Relaxed surfaces of Th5Ge3 (P63/mcm)

Miller indices refer to the conventional cell with roughly a = 9.0 Å, c = 6.3 Å. A slab's termination, or an adsorbate's site, needn't be the most stable one. Unless it was free, the lattice is the bulk crystal's, which may come from another functional.

A (0001) slab (12 Ge and 20 Th atoms), relaxed in r2SCAN with the first 16 atoms held:
32
Lattice="8.9942 0 0 -4.4971 7.7892 0 0 0 26.7321" pbc="T T F"
Th 4.497 2.596 10.985
Th 0 5.193 10.985
Ge 3.436 0 12.572
Th 6.658 0 12.572
Th 1.168 2.023 12.572
Ge -1.718 2.975 12.572
Ge 2.779 4.814 12.572
Th -3.329 5.766 12.572
Th 4.497 2.596 14.16
Th 0 5.193 14.16
Th 2.336 0 15.747
Ge 5.558 0 15.747
Th -1.168 2.023 15.747
Ge 1.718 2.975 15.747
Ge -2.779 4.814 15.747
Th 3.329 5.766 15.747
Th 4.497 2.596 7.907
Th 0 5.193 7.907
Ge 5.469 0 9.228
Ge 1.763 3.053 9.228
Ge -2.734 4.736 9.228
Th 2.319 0 9.63
Th -1.159 2.008 9.63
Th 3.338 5.781 9.63
Th 4.497 2.596 17.42
Th 0 5.193 17.42
Th 6.526 0 18.743
Th 1.234 2.137 18.743
Th -3.263 5.652 18.743
Ge 3.362 0 18.787
Ge -1.681 2.912 18.787
Ge 2.816 4.877 18.787

A (10-12) slab (24 Ge and 40 Th atoms), relaxed in r2SCAN:
64
Lattice="8.9942 0 0 0 16.8228 0 0 0 26.6863" pbc="T T F"
Ge 1.544 5.644 8.043
Ge 2.953 14.055 8.043
Th 7.774 4.814 8.394
Th 5.718 13.225 8.394
Th 0.138 8.248 8.472
Th 4.359 16.659 8.472
Ge 5.457 2.948 8.954
Ge 8.035 11.36 8.954
Th 2.313 3.058 9.196
Th 2.184 11.469 9.196
Th 4.3 5.958 9.299
Th 0.197 14.37 9.299
Th 7.834 1.266 9.938
Th 5.657 9.678 9.938
Ge 1.723 0.223 10.064
Ge 2.774 8.634 10.064
Ge 7.204 6.96 10.536
Ge 6.287 15.372 10.536
Th 1.105 6.029 11.19
Th 3.392 14.44 11.19
Th 4.5 1.165 11.363
Th 8.991 9.576 11.363
Ge 3.461 4.203 11.886
Th 6.621 4.231 11.879
Ge 1.036 12.614 11.886
Th 6.871 12.643 11.879
Th 4.5 7.217 12.305
Th 8.991 15.629 12.305
Th 1.221 2.29 12.731
Th 3.276 10.702 12.731
Ge 7.277 1.48 13.027
Ge 6.214 9.891 13.027
Ge 1.717 8.107 13.66
Ge 2.78 16.519 13.66
Th 7.773 7.297 13.956
Th 5.719 15.708 13.956
Th 4.494 2.37 14.381
Th 0.003 10.781 14.381
Th 2.374 5.356 14.807
Ge 5.533 5.384 14.8
Th 2.124 13.767 14.807
Ge 7.958 13.796 14.8
Th 0.003 0.011 15.323
Th 4.494 8.422 15.323
Th 7.889 3.558 15.496
Th 5.603 11.97 15.496
Ge 1.79 2.627 16.151
Ge 2.707 11.038 16.151
Ge 6.221 0.952 16.622
Ge 7.271 9.364 16.622
Th 1.16 8.321 16.748
Th 3.337 16.732 16.748
Th 4.694 3.629 17.387
Th 8.797 12.04 17.387
Th 6.681 6.529 17.49
Th 6.81 14.94 17.49
Ge 3.538 6.639 17.732
Ge 0.96 15.05 17.732
Th 8.856 1.339 18.214
Th 4.635 9.75 18.214
Th 1.221 4.773 18.293
Th 3.276 13.185 18.293
Ge 7.45 3.943 18.644
Ge 6.041 12.355 18.644

A (10-10) slab (12 Ge and 20 Th atoms), relaxed in r2SCAN with the first 12 atoms held:
32
Lattice="6.3498 0 0 0 8.9942 0 0 0 29.175" pbc="T T F"
Ge 1.587 2.779 12.624
Ge 4.762 6.215 12.624
Th 0 0 13.003
Th 3.175 0 13.003
Th 4.762 3.329 13.576
Th 1.587 5.665 13.576
Ge 4.762 1.061 15.599
Th 1.587 2.161 15.599
Th 4.762 6.833 15.599
Ge 1.587 7.933 15.599
Th 4.762 3.329 17.623
Th 1.587 5.665 17.623
Th 4.762 2.816 7.811
Th 1.587 6.178 7.811
Ge 1.587 3.277 7.869
Ge 4.762 5.717 7.869
Th 1.587 1.206 9.937
Th 4.762 7.789 9.937
Th 0 4.497 10.438
Th 3.175 4.497 10.438
Ge 4.762 1.709 10.658
Ge 1.587 7.285 10.658
Th 0 0 18.229
Th 3.175 0 18.229
Ge 1.587 2.801 18.528
Ge 4.762 6.193 18.528
Ge 4.762 1.706 20.562
Ge 1.587 7.289 20.562
Th 0 4.497 20.772
Th 3.175 4.497 20.772
Th 1.587 1.311 21.121
Th 4.762 7.683 21.121

A (11-22) slab (24 Ge and 40 Th atoms), relaxed in r2SCAN:
64
Lattice="11.0098 0 0 0 15.5784 0 0 0 24.7704" pbc="T T F"
Ge 7.482 0 8.078
Th 1.931 2.106 8.248
Th 1.931 13.472 8.248
Th 9.043 2.587 8.408
Ge 6.859 4.766 8.353
Ge 6.859 10.813 8.353
Th 9.043 12.991 8.408
Th 3.632 5.086 8.47
Th 3.632 10.493 8.47
Th 0.935 7.789 8.688
Ge 0.544 4.764 8.811
Th 6.462 7.789 8.803
Ge 0.544 10.814 8.811
Th 5.554 2.012 9.144
Th 5.554 13.566 9.144
Ge 11.003 0 9.19
Ge 3.659 7.789 10.246
Th 9.16 5.772 10.43
Th 9.16 9.807 10.43
Ge 3.209 3.003 10.848
Ge 3.209 12.576 10.848
Th 8.282 0 11.085
Th 10.975 2.582 11.076
Th 5.461 5.25 11.088
Th 5.461 10.329 11.088
Th 10.975 12.996 11.076
Th 2.695 0 11.177
Ge 7.817 3.004 11.331
Ge 7.817 12.574 11.331
Th 1.837 5.75 11.698
Th 1.837 9.828 11.698
Ge 7.321 7.789 11.798
Ge 11.002 0 12.972
Th 5.476 2.039 13.072
Th 5.476 13.54 13.072
Ge 10.505 4.785 13.439
Ge 10.505 10.793 13.439
Th 4.618 7.789 13.594
Th 1.851 2.539 13.683
Th 7.348 5.207 13.694
Th 10.04 7.789 13.685
Th 7.348 10.372 13.694
Th 1.851 13.039 13.683
Ge 4.104 4.787 13.923
Ge 4.104 10.792 13.923
Th 9.163 2.018 14.34
Th 9.163 13.561 14.34
Ge 3.654 0 14.524
Th 1.759 5.777 15.626
Ge 7.32 7.789 15.58
Th 1.759 9.802 15.626
Th 0.851 0 15.968
Ge 6.769 3.025 15.96
Ge 6.769 12.553 15.96
Th 6.378 0 16.083
Th 3.68 2.703 16.301
Th 3.68 12.875 16.301
Ge 0.454 3.023 16.418
Th 9.28 5.202 16.362
Th 9.28 10.376 16.362
Ge 0.454 12.555 16.418
Th 5.382 5.683 16.522
Th 5.382 9.896 16.522
Ge 10.84 7.789 16.693

A (10-11) slab (18 Ge and 30 Th atoms), relaxed in r2SCAN:
48
Lattice="8.9942 0 0 4.4971 10.0494 0 0 0 30.2888" pbc="T T F"
Th 1.151 1.531 8.23
Ge 7.304 0.685 8.579
Th 4.513 7.918 8.663
Ge 5.365 5.027 9.113
Th 2.331 5.062 9.12
Th 4.51 1.966 9.209
Ge 7.221 9.417 9.597
Th 7.765 3.48 10.223
Th 10.138 8.577 10.191
Ge 1.701 2.752 10.939
Th 4.479 9.989 11.116
Th 6.708 7.007 11.399
Ge 3.439 7.02 11.46
Th 4.487 3.973 11.912
Ge 6.207 1.295 11.96
Th 3.311 0.548 12.559
Th 10.15 5.452 12.711
Ge 7.27 4.719 13.344
Th 8.964 2.007 13.515
Ge 5.579 9.023 13.935
Th 11.313 9.035 13.891
Th 4.496 6.028 14.305
Ge 2.76 3.274 14.505
Th 5.641 2.54 15.084
Th 7.85 7.471 15.204
Ge 10.731 6.738 15.784
Th 8.995 3.984 15.983
Th 2.178 0.977 16.398
Ge 7.912 0.988 16.353
Th 4.527 8.004 16.774
Ge 6.222 5.292 16.944
Th 3.341 4.56 17.578
Th 10.18 9.463 17.73
Ge 7.284 8.716 18.329
Th 9.004 6.038 18.377
Ge 10.052 2.991 18.829
Th 6.783 3.004 18.89
Th 0.018 0.023 19.173
Ge 11.79 7.259 19.35
Th 3.353 1.435 20.098
Th 5.726 6.531 20.066
Ge 6.27 0.594 20.692
Th 8.981 8.046 21.08
Th 11.161 4.949 21.168
Ge 8.127 4.984 21.176
Th 8.978 2.093 21.626
Ge 6.187 9.326 21.71
Th 12.34 8.481 22.059
